Relaxed structures from a DFT study of the reaction As2(g) → As2* (adsorption of a growth species) on clean GaAs(110)

They can include metastable forms and reference structures, such as a clean host or a free molecule. Learned potentials proposed many of the starting structures, and made any amorphous part.

A slab (As30Ga30H12), relaxed in r2SCAN+rVV10 with the first 24 atoms held:
72
Lattice="11.9806 0 0 0 11.2954 0 0 0 25" pbc="T T F"
H 0 0.529 6.033
H 3.994 0.529 6.033
H 7.987 0.529 6.033
H 1.997 3.73 6
H 5.99 3.73 6
H 9.984 3.73 6
H 0 6.176 6.033
H 3.994 6.176 6.033
H 7.987 6.176 6.033
H 1.997 9.378 6
H 5.99 9.378 6
H 9.984 9.378 6
As 0 1.412 7.282
As 3.994 1.412 7.282
As 7.987 1.412 7.282
Ga 1.997 2.824 7.282
Ga 5.99 2.824 7.282
Ga 9.984 2.824 7.282
As 0 7.06 7.282
As 3.994 7.06 7.282
As 7.987 7.06 7.282
Ga 1.997 8.472 7.282
Ga 5.99 8.472 7.282
Ga 9.984 8.472 7.282
Ga 0 5.573 9.242
Ga 3.994 5.573 9.242
Ga 7.987 5.573 9.242
Ga 0 11.221 9.242
Ga 3.994 11.221 9.242
Ga 7.987 11.221 9.242
As 1.997 4.161 9.292
As 5.99 4.161 9.292
As 9.984 4.161 9.292
As 1.997 9.809 9.292
As 5.99 9.809 9.292
As 9.984 9.808 9.292
As 0 1.315 11.267
As 3.994 1.315 11.267
As 7.987 1.315 11.266
Ga 1.997 2.737 11.259
Ga 5.99 2.737 11.259
Ga 9.984 2.737 11.259
As 0 6.962 11.267
As 3.994 6.962 11.267
As 7.987 6.962 11.267
Ga 1.997 8.385 11.259
Ga 5.99 8.385 11.259
Ga 9.984 8.385 11.259
As 1.997 4.171 13.253
As 5.99 4.171 13.253
As 9.984 4.171 13.254
Ga 0 5.591 13.331
Ga 3.994 5.591 13.331
Ga 7.987 5.591 13.331
As 1.997 9.818 13.254
As 5.991 9.818 13.253
As 9.984 9.818 13.254
Ga 0 11.239 13.331
Ga 3.994 11.239 13.331
Ga 7.987 11.239 13.331
Ga 1.997 2.337 14.819
Ga 5.99 2.338 14.821
Ga 9.984 2.339 14.822
Ga 1.997 7.986 14.821
Ga 5.99 7.986 14.821
Ga 9.984 7.987 14.822
As 0 1.148 15.487
As 3.993 1.149 15.487
As 7.987 1.149 15.486
As 0 6.796 15.487
As 3.994 6.796 15.487
As 7.987 6.797 15.487

A slab (As32Ga30H12), relaxed in r2SCAN+rVV10 with the first 24 atoms held:
74
Lattice="11.9806 0 0 0 11.2954 0 0 0 25" pbc="T T F"
H 0 0.529 6.033
H 3.994 0.529 6.033
H 7.987 0.529 6.033
H 1.997 3.73 6
H 5.99 3.73 6
H 9.984 3.73 6
H 0 6.176 6.033
H 3.994 6.176 6.033
H 7.987 6.176 6.033
H 1.997 9.378 6
H 5.99 9.378 6
H 9.984 9.378 6
As 0 1.412 7.282
As 3.994 1.412 7.282
As 7.987 1.412 7.282
Ga 1.997 2.824 7.282
Ga 5.99 2.824 7.282
Ga 9.984 2.824 7.282
As 0 7.06 7.282
As 3.994 7.06 7.282
As 7.987 7.06 7.282
Ga 1.997 8.472 7.282
Ga 5.99 8.472 7.282
Ga 9.984 8.472 7.282
Ga 3.995 5.57 9.242
Ga 7.99 5.568 9.239
Ga 11.978 5.562 9.225
Ga 0.001 11.224 9.244
Ga 3.997 11.226 9.245
Ga 7.979 11.225 9.247
As 1.998 4.155 9.302
As 5.991 4.161 9.295
As 9.983 4.152 9.294
As 2.001 9.814 9.287
As 5.988 9.806 9.295
As 9.981 9.816 9.288
As 0.004 6.979 11.23
Ga 2.014 8.38 11.244
Ga 9.972 8.387 11.248
As 3.999 1.317 11.272
As 7.975 1.318 11.271
As 11.976 1.313 11.268
Ga 1.998 2.73 11.278
Ga 5.989 2.75 11.273
Ga 9.973 2.728 11.266
As 4.003 6.956 11.274
As 7.984 6.961 11.265
Ga 5.996 8.394 11.273
Ga 11.953 5.5 13.189
As 1.997 9.839 13.22
As 9.966 9.855 13.226
As 1.997 4.139 13.297
As 9.967 4.122 13.251
As 5.994 4.166 13.286
Ga 3.987 5.573 13.332
Ga 8.005 5.575 13.315
As 6.013 9.835 13.266
Ga 4.01 11.248 13.341
Ga 7.992 0.024 13.385
Ga 11.972 11.274 13.355
Ga 5.978 8 14.823
Ga 2.119 8.055 14.804
Ga 9.798 8.066 14.801
Ga 1.988 2.292 14.885
Ga 6.035 2.328 14.874
Ga 10.04 2.654 15.197
As 11.944 6.955 15.201
As 4.022 1.138 15.499
As 11.978 1.104 15.501
As 8.053 1.206 15.526
As 4.003 6.775 15.518
As 7.942 6.759 15.515
As 10.735 3.763 17.296
As 0.021 5.588 17.287

A slab (As32Ga30H12), relaxed in r2SCAN+rVV10 with the first 24 atoms held:
74
Lattice="11.9806 0 0 0 11.2954 0 0 0 25" pbc="T T F"
H 0 0.529 6.033
H 3.994 0.529 6.033
H 7.987 0.529 6.033
H 1.997 3.73 6
H 5.99 3.73 6
H 9.984 3.73 6
H 0 6.176 6.033
H 3.994 6.176 6.033
H 7.987 6.176 6.033
H 1.997 9.378 6
H 5.99 9.378 6
H 9.984 9.378 6
As 0 1.412 7.282
As 3.994 1.412 7.282
As 7.987 1.412 7.282
Ga 1.997 2.824 7.282
Ga 5.99 2.824 7.282
Ga 9.984 2.824 7.282
As 0 7.06 7.282
As 3.994 7.06 7.282
As 7.987 7.06 7.282
Ga 1.997 8.472 7.282
Ga 5.99 8.472 7.282
Ga 9.984 8.472 7.282
Ga 3.992 5.57 9.242
Ga 7.989 5.562 9.225
Ga 11.977 5.568 9.238
Ga 0.008 11.225 9.247
Ga 3.99 11.226 9.245
Ga 7.986 11.224 9.244
As 1.996 4.16 9.295
As 5.989 4.155 9.302
As 9.985 4.152 9.294
As 1.999 9.806 9.295
As 5.986 9.814 9.287
As 9.987 9.816 9.288
As 7.983 6.979 11.23
Ga 5.973 8.379 11.244
Ga 9.996 8.386 11.248
As 0.011 1.318 11.271
As 3.988 1.317 11.272
As 7.992 1.313 11.268
Ga 1.998 2.75 11.273
Ga 5.99 2.73 11.278
Ga 9.995 2.728 11.266
As 0.003 6.961 11.265
As 3.984 6.956 11.274
Ga 1.991 8.394 11.273
Ga 8.014 5.501 13.19
As 5.99 9.84 13.219
As 10.002 9.855 13.225
As 5.99 4.139 13.298
As 10 4.122 13.252
As 1.994 4.165 13.286
Ga 4.001 5.573 13.332
Ga 11.962 5.574 13.315
As 1.974 9.835 13.266
Ga 3.977 11.248 13.341
Ga 11.976 0.024 13.386
Ga 7.996 11.273 13.354
Ga 2.009 8 14.824
Ga 5.867 8.055 14.803
Ga 10.169 8.066 14.8
Ga 1.953 2.328 14.873
Ga 6 2.292 14.886
Ga 9.929 2.655 15.199
As 8.022 6.956 15.202
As 3.966 1.138 15.499
As 7.991 1.103 15.501
As 11.914 1.206 15.526
As 0.045 6.758 15.514
As 3.984 6.775 15.518
As 9.223 3.76 17.295
As 7.956 5.584 17.284

A slab (As32Ga30H12), relaxed in r2SCAN+rVV10 with the first 24 atoms held:
74
Lattice="11.9806 0 0 0 11.2954 0 0 0 25" pbc="T T F"
H 0 0.529 6.033
H 3.994 0.529 6.033
H 7.987 0.529 6.033
H 1.997 3.73 6
H 5.99 3.73 6
H 9.984 3.73 6
H 0 6.176 6.033
H 3.994 6.176 6.033
H 7.987 6.176 6.033
H 1.997 9.378 6
H 5.99 9.378 6
H 9.984 9.378 6
As 0 1.412 7.282
As 3.994 1.412 7.282
As 7.987 1.412 7.282
Ga 1.997 2.824 7.282
Ga 5.99 2.824 7.282
Ga 9.984 2.824 7.282
As 0 7.06 7.282
As 3.994 7.06 7.282
As 7.987 7.06 7.282
Ga 1.997 8.472 7.282
Ga 5.99 8.472 7.282
Ga 9.984 8.472 7.282
Ga 4.001 5.564 9.22
Ga 7.982 5.577 9.249
Ga 11.971 5.577 9.246
Ga 3.99 11.213 9.241
Ga 7.999 11.222 9.249
Ga 11.975 11.221 9.241
As 1.992 4.165 9.285
As 5.993 4.15 9.286
As 9.981 4.152 9.306
As 1.99 9.812 9.292
As 5.998 9.819 9.294
As 9.986 9.803 9.295
Ga 1.985 2.709 11.223
Ga 6.015 2.689 11.226
As 4.001 7.014 11.202
As 0.006 1.276 11.285
As 3.986 1.305 11.264
As 8.003 1.284 11.294
Ga 9.992 2.716 11.277
As 7.98 6.987 11.275
As 11.967 6.985 11.27
Ga 1.986 8.395 11.264
Ga 5.997 8.445 11.298
Ga 9.965 8.42 11.294
Ga 4.046 5.516 13.116
As 2.024 4.142 13.178
As 6.016 4.12 13.156
As 10.007 4.156 13.264
Ga 0.026 5.56 13.287
Ga 7.986 5.558 13.293
As 2.008 9.755 13.32
As 5.943 9.899 13.331
As 9.937 9.853 13.31
Ga 3.89 0.051 13.401
Ga 11.977 11.215 13.38
Ga 7.945 0.066 13.478
Ga 6.147 8.007 14.81
Ga 10.02 7.975 14.817
Ga 10.014 2.354 14.891
Ga 1.951 7.875 14.87
Ga 1.914 2.597 15.025
Ga 5.94 2.838 15.218
As 4.126 6.704 15.282
As 0.039 1.142 15.497
As 8.05 6.737 15.49
As 11.963 6.687 15.51
As 4.2 1.103 15.628
As 7.946 1.365 15.588
As 4.903 4.697 16.764
As 3.19 3.032 17.012

A slab (As32Ga30H12), relaxed in r2SCAN+rVV10 with the first 24 atoms held:
74
Lattice="11.9806 0 0 0 11.2954 0 0 0 25" pbc="T T F"
H 0 0.529 6.033
H 3.994 0.529 6.033
H 7.987 0.529 6.033
H 1.997 3.73 6
H 5.99 3.73 6
H 9.984 3.73 6
H 0 6.176 6.033
H 3.994 6.176 6.033
H 7.987 6.176 6.033
H 1.997 9.378 6
H 5.99 9.378 6
H 9.984 9.378 6
As 0 1.412 7.282
As 3.994 1.412 7.282
As 7.987 1.412 7.282
Ga 1.997 2.824 7.282
Ga 5.99 2.824 7.282
Ga 9.984 2.824 7.282
As 0 7.06 7.282
As 3.994 7.06 7.282
As 7.987 7.06 7.282
Ga 1.997 8.472 7.282
Ga 5.99 8.472 7.282
Ga 9.984 8.472 7.282
Ga 3.986 5.563 9.235
Ga 7.997 5.569 9.242
Ga 11.976 5.565 9.238
Ga 3.997 11.224 9.24
Ga 7.989 11.227 9.248
Ga 11.976 11.227 9.242
As 9.982 4.144 9.309
As 1.994 4.153 9.293
As 5.994 4.16 9.29
As 1.997 9.825 9.281
As 5.992 9.811 9.292
As 9.983 9.811 9.293
As 0.02 6.979 11.243
As 3.968 6.968 11.243
Ga 1.995 8.417 11.249
Ga 5.975 8.357 11.237
As -0.001 1.317 11.268
As 3.994 1.312 11.272
As 7.991 1.303 11.294
Ga 1.995 2.738 11.269
Ga 5.992 2.729 11.253
Ga 9.992 2.741 11.307
As 7.99 6.967 11.264
Ga 9.996 8.378 11.253
As 5.985 4.237 13.198
As 1.995 4.168 13.264
As 10.031 4.2 13.262
Ga 0.014 5.626 13.303
Ga 3.968 5.615 13.308
Ga 8.037 5.602 13.331
As 5.937 9.746 13.254
As 1.972 9.829 13.263
As 10.022 9.788 13.265
Ga 7.959 11.065 13.258
Ga 3.981 11.23 13.333
Ga 11.973 0.003 13.359
Ga 5.848 2.429 14.746
Ga 1.971 2.338 14.849
Ga 5.983 7.93 14.84
Ga 1.997 7.991 14.827
Ga 10.001 7.96 14.84
As 8.023 1.415 15.066
Ga 10.097 2.765 15.225
As 3.983 1.149 15.502
As 11.963 1.174 15.505
As 0.019 6.778 15.495
As 3.974 6.767 15.494
As 7.999 6.776 15.509
As 8.044 1.512 17.536
As 9.48 3.251 17.573

A slab (As32Ga30H12), relaxed in r2SCAN+rVV10 with the first 24 atoms held:
74
Lattice="11.9806 0 0 0 11.2954 0 0 0 25" pbc="T T F"
H 0 0.529 6.033
H 3.994 0.529 6.033
H 7.987 0.529 6.033
H 1.997 3.73 6
H 5.99 3.73 6
H 9.984 3.73 6
H 0 6.176 6.033
H 3.994 6.176 6.033
H 7.987 6.176 6.033
H 1.997 9.378 6
H 5.99 9.378 6
H 9.984 9.378 6
As 0 1.412 7.282
As 3.994 1.412 7.282
As 7.987 1.412 7.282
Ga 1.997 2.824 7.282
Ga 5.99 2.824 7.282
Ga 9.984 2.824 7.282
As 0 7.06 7.282
As 3.994 7.06 7.282
As 7.987 7.06 7.282
Ga 1.997 8.472 7.282
Ga 5.99 8.472 7.282
Ga 9.984 8.472 7.282
Ga 4.001 5.563 9.235
Ga 7.992 5.564 9.238
Ga 11.971 5.569 9.242
Ga 3.99 11.224 9.24
Ga 7.992 11.227 9.242
Ga 11.979 11.227 9.248
As 9.986 4.144 9.309
As 1.994 4.16 9.291
As 5.994 4.153 9.293
As 1.996 9.811 9.292
As 5.99 9.825 9.281
As 9.985 9.811 9.293
As 4.019 6.968 11.244
As 7.967 6.979 11.243
Ga 2.013 8.357 11.237
Ga 5.992 8.417 11.249
As 3.994 1.312 11.272
As 7.988 1.317 11.268
As 11.977 1.303 11.294
Ga 1.995 2.729 11.253
Ga 5.993 2.738 11.269
Ga 9.976 2.741 11.307
As 11.978 6.966 11.264
Ga 9.973 8.378 11.253
As 2.002 4.237 13.2
As 5.993 4.168 13.264
As 9.938 4.199 13.262
Ga 4.019 5.615 13.308
Ga 7.973 5.626 13.303
Ga 11.932 5.602 13.331
As 2.051 9.746 13.254
As 6.016 9.829 13.263
As 9.947 9.788 13.265
Ga 0.029 11.065 13.258
Ga 4.007 11.23 13.333
Ga 7.996 0.003 13.358
Ga 2.14 2.429 14.747
Ga 6.017 2.338 14.849
Ga 2.005 7.93 14.84
Ga 5.991 7.991 14.826
Ga 9.967 7.96 14.84
As 11.945 1.414 15.067
Ga 9.872 2.765 15.226
As 4.004 1.148 15.502
As 8.005 1.174 15.506
As 4.013 6.767 15.494
As 7.968 6.778 15.495
As 11.969 6.776 15.508
As 11.922 1.511 17.536
As 10.483 3.247 17.574

A slab (As32Ga30H12), relaxed in r2SCAN+rVV10 with the first 24 atoms held:
74
Lattice="11.9806 0 0 0 11.2954 0 0 0 25" pbc="T T F"
H 0 0.529 6.033
H 3.994 0.529 6.033
H 7.987 0.529 6.033
H 1.997 3.73 6
H 5.99 3.73 6
H 9.984 3.73 6
H 0 6.176 6.033
H 3.994 6.176 6.033
H 7.987 6.176 6.033
H 1.997 9.378 6
H 5.99 9.378 6
H 9.984 9.378 6
As 0 1.412 7.282
As 3.994 1.412 7.282
As 7.987 1.412 7.282
Ga 1.997 2.824 7.282
Ga 5.99 2.824 7.282
Ga 9.984 2.824 7.282
As 0 7.06 7.282
As 3.994 7.06 7.282
As 7.987 7.06 7.282
Ga 1.997 8.472 7.282
Ga 5.99 8.472 7.282
Ga 9.984 8.472 7.282
Ga 4.003 5.577 9.246
Ga 7.992 5.577 9.249
Ga 11.973 5.564 9.219
Ga 0.003 11.213 9.241
Ga 3.999 11.221 9.241
Ga 7.975 11.222 9.249
As 9.981 4.15 9.287
As 2.002 4.165 9.285
As 5.993 4.152 9.307
As 2.003 9.812 9.292
As 5.988 9.803 9.295
As 9.976 9.819 9.294
Ga 2.008 2.708 11.222
Ga 9.96 2.688 11.226
As 11.972 7.014 11.202
As 0.008 1.304 11.264
As 3.988 1.276 11.285
As 7.971 1.284 11.294
Ga 5.982 2.716 11.277
As 4.007 6.984 11.27
As 7.994 6.987 11.275
Ga 2.007 8.394 11.263
Ga 6.009 8.419 11.294
Ga 9.977 8.445 11.298
Ga 11.928 5.517 13.117
As 1.968 4.142 13.177
As 9.958 4.12 13.157
As 5.966 4.155 13.264
Ga 3.967 5.56 13.287
Ga 7.987 5.558 13.293
As 1.987 9.753 13.32
As 6.037 9.852 13.31
As 10.032 9.9 13.331
Ga 0.106 0.049 13.401
Ga 3.997 11.215 13.38
Ga 8.029 0.066 13.478
Ga 5.954 7.974 14.817
Ga 9.829 8.006 14.809
Ga 5.957 2.353 14.891
Ga 2.042 7.874 14.871
Ga 2.079 2.6 15.025
Ga 10.031 2.84 15.219
As 11.847 6.703 15.284
As 3.952 1.141 15.497
As 4.011 6.687 15.511
As 7.924 6.736 15.489
As 11.769 1.102 15.627
As 8.026 1.364 15.588
As 11.069 4.695 16.767
As 0.8 3.028 17.012

A slab (As32Ga30H12), relaxed in r2SCAN+rVV10 with the first 24 atoms held:
74
Lattice="11.9806 0 0 0 11.2954 0 0 0 25" pbc="T T F"
H 0 0.529 6.033
H 3.994 0.529 6.033
H 7.987 0.529 6.033
H 1.997 3.73 6
H 5.99 3.73 6
H 9.984 3.73 6
H 0 6.176 6.033
H 3.994 6.176 6.033
H 7.987 6.176 6.033
H 1.997 9.378 6
H 5.99 9.378 6
H 9.984 9.378 6
As 0 1.412 7.282
As 3.994 1.412 7.282
As 7.987 1.412 7.282
Ga 1.997 2.824 7.282
Ga 5.99 2.824 7.282
Ga 9.984 2.824 7.282
As 0 7.06 7.282
As 3.994 7.06 7.282
As 7.987 7.06 7.282
Ga 1.997 8.472 7.282
Ga 5.99 8.472 7.282
Ga 9.984 8.472 7.282
Ga 0.002 5.572 9.243
Ga 3.979 5.564 9.232
Ga 7.992 5.571 9.244
Ga 3.992 11.224 9.247
Ga 7.991 11.208 9.216
As 1.99 4.149 9.298
As 5.986 4.168 9.287
As 9.986 4.156 9.3
As 1.997 9.811 9.295
As 5.988 9.805 9.291
As 9.993 9.806 9.295
Ga 0.004 11.229 9.256
As 7.981 1.364 11.197
Ga 5.968 8.33 11.22
As 0.009 1.315 11.298
As 3.992 1.32 11.274
Ga 1.999 2.748 11.288
Ga 5.963 2.764 11.265
Ga 10.016 2.751 11.289
As 3.968 6.944 11.256
As 0.023 6.95 11.278
As 8.001 6.958 11.273
Ga 1.997 8.408 11.278
Ga 10.011 8.369 11.256
Ga 7.869 11.052 13.001
As 5.883 9.738 13.22
As 9.99 9.831 13.245
As 2.025 4.163 13.295
As 6.008 4.158 13.259
As 9.996 4.155 13.285
Ga 4.015 5.591 13.331
Ga 7.993 5.586 13.341
As 1.984 9.847 13.281
Ga 0.002 0.013 13.416
Ga 0.009 5.583 13.352
Ga 3.982 11.286 13.363
Ga 1.997 7.996 14.828
Ga 9.969 7.995 14.821
Ga 2.144 2.344 14.899
Ga 5.988 7.966 14.855
Ga 6.05 2.542 15.099
Ga 10.16 2.498 15.073
As 8.357 0.849 15.177
As 3.983 6.788 15.497
As 7.991 6.794 15.505
As 11.973 6.819 15.491
As 4.127 1.108 15.556
As 0.148 1.169 15.609
As 7.907 2.809 16.685
As 7.911 0.485 17.444
